Relaxed point defects in AlLi3P2 (Cmce)

Each is one defect in a periodic cell, named by the atoms that it adds and removes. Nearby atoms may have rearranged, and its site needn't be the most stable one. Unless it was free, the lattice is the bulk crystal's, which may come from another functional.

One interstitial H atom (Al8HLi24P16, charge +1), loosely relaxed in r2SCAN:
49
Lattice="-5.7467 -5.8633 5.8076 5.7467 -5.8633 5.8076 -5.7467 5.8633 5.8076" pbc="T T T"
Li -1.297 -0.006 2.872
Li -1.397 -2.839 3.012
Li 1.457 -2.818 3.011
P -2.842 1.365 4.326
P 0.029 -1.384 4.562
Li -4.499 -3.107 5.392
Li -4.43 0.119 5.74
Al -1.435 0.063 5.719
Li 1.356 -5.865 5.821
Al 4.26 -5.869 5.813
Li -1.361 -3.054 5.891
Li 1.449 -3.014 5.935
Li -4.293 2.87 5.919
H -3.969 -1.636 6.549
P -5.71 -4.488 7.022
P -2.842 -7.223 7.248
P 2.902 -7.218 7.246
P -2.799 -1.281 7.303
P 0.025 -4.483 7.474
P -5.712 1.391 7.475
Li -4.322 -3.075 8.627
Li -7.147 -3.013 8.568
Li -4.384 -5.874 8.699
Al -1.486 -5.865 8.697
Al 1.545 -5.864 8.687
Al -7.228 -0.01 8.689
Li 1.45 -2.838 8.814
Al -4.243 0.089 8.792
Li -1.227 0.15 8.803
Li -1.373 -2.918 8.875
P 0.037 -7.237 9.933
P -5.708 -1.38 9.924
P -8.583 1.338 10.148
P -2.846 -4.522 10.16
P -2.839 1.383 10.185
P 0.009 -1.379 10.358
Li -1.434 -8.683 11.507
Li -7.146 -2.825 11.485
Li -4.289 -2.843 11.475
Al -4.202 -5.874 11.608
Li -1.311 -5.866 11.611
Al -9.949 -0.028 11.605
Li -7.043 -0.008 11.608
Li -1.403 -3.017 11.733
P -5.726 -4.484 12.836
P -2.845 -7.217 13.06
Li -4.273 -3.007 14.32
Li -7.15 -2.982 14.383
Li -4.371 -5.875 14.502

One interstitial H atom (Al8HLi24P16, charge -1), loosely relaxed in r2SCAN:
49
Lattice="-5.7467 -5.8633 5.8076 5.7467 -5.8633 5.8076 -5.7467 5.8633 5.8076" pbc="T T T"
Li -1.36 -0.029 2.891
Li -1.429 -2.862 3.013
Li 1.411 -2.869 3.019
P -2.883 1.342 4.339
P -0.023 -1.404 4.584
Li -4.311 -2.869 5.723
Li -4.423 0.003 5.788
Al -1.519 0 5.799
Li 1.377 -3.047 5.926
Li -4.325 2.883 5.915
Al -4.056 -5.612 6.012
Li -1.594 -3.15 6.018
P -5.879 -4.489 7.046
H -3.112 -4.405 6.996
P 2.853 -7.25 7.238
P -2.863 -7.281 7.274
P -2.877 -1.299 7.254
P -5.756 1.368 7.446
P 0.02 -4.51 7.483
Li -4.204 -3.152 8.442
Li -7.174 -3.031 8.584
Li -4.431 -5.869 8.725
Al -1.544 -5.862 8.671
Al 1.507 -5.891 8.701
Al -7.269 -0.025 8.662
Al -4.25 0.003 8.69
Li -1.322 -0.015 8.724
Li -1.422 -2.844 8.836
Li 1.397 -2.842 8.847
P -0.008 -7.26 9.935
P -5.75 -1.401 9.905
P -8.608 1.355 10.038
P -2.873 -4.54 10.193
P -2.9 1.336 10.153
P 0.044 -1.341 10.414
Li -1.457 -8.73 11.478
Li -7.175 -2.86 11.479
Li -4.326 -2.875 11.45
Al -4.246 -5.892 11.618
Li -1.339 -5.891 11.599
Li -7.078 0.004 11.583
Li -4.424 -0.027 11.602
Al -1.519 -0.029 11.598
Li -1.406 -3.013 11.711
P -5.75 -4.496 12.833
P -2.889 -7.257 13.045
Li -7.176 -3.043 14.4
Li -4.331 -3.031 14.365
Li -4.418 -5.883 14.54

One interstitial H atom (Al8HLi24P16, atomic moments summing to 0.3 μB), loosely relaxed in r2SCAN:
49
Lattice="-5.7467 -5.8633 5.8076 5.7467 -5.8633 5.8076 -5.7467 5.8633 5.8076" pbc="T T T"
Li -1.289 -0.007 2.881
Li -1.389 -2.839 3.014
Li 1.465 -2.823 3.009
P -2.835 1.348 4.333
P 0.034 -1.385 4.56
Li -4.317 -2.889 5.604
Li 1.366 -5.855 5.808
Li -4.41 0.018 5.766
Al -1.465 -0.007 5.784
Li -1.389 -3.025 5.903
Li 1.465 -3.009 5.926
Li -4.281 2.847 5.917
H -4.468 -1.548 6.922
P -5.7 -4.499 7.019
P -2.837 -7.216 7.234
P 2.914 -7.212 7.236
P -2.831 -1.349 7.24
P 0.032 -4.471 7.461
P -5.702 1.391 7.474
Li -7.133 -3.007 8.552
Li -4.311 -3.043 8.581
Li -4.38 -5.873 8.686
Al -1.475 -5.866 8.676
Al 1.549 -5.861 8.681
Al -7.219 -0.01 8.679
Li -1.273 0.032 8.698
Al -4.202 0.05 8.742
Li -1.391 -2.859 8.82
Li 1.459 -2.837 8.807
P 0.039 -7.249 9.882
P -5.699 -1.371 9.925
P -2.836 -4.518 10.144
P -8.587 1.338 10.137
P -2.821 1.37 10.167
P 0.025 -1.389 10.362
Li -1.365 -8.685 11.494
Li -7.131 -2.831 11.469
Li -4.278 -2.827 11.468
Al -4.201 -5.865 11.595
Li -1.282 -5.885 11.6
Al -9.949 -0.013 11.594
Li -7.037 0.001 11.595
Al -1.466 -0.007 11.608
Li -1.39 -3.022 11.726
P -5.713 -4.465 12.812
P -2.837 -7.217 13.041
Li -7.137 -3.008 14.359
Li -4.279 -3.014 14.352
Li -4.385 -5.877 14.488
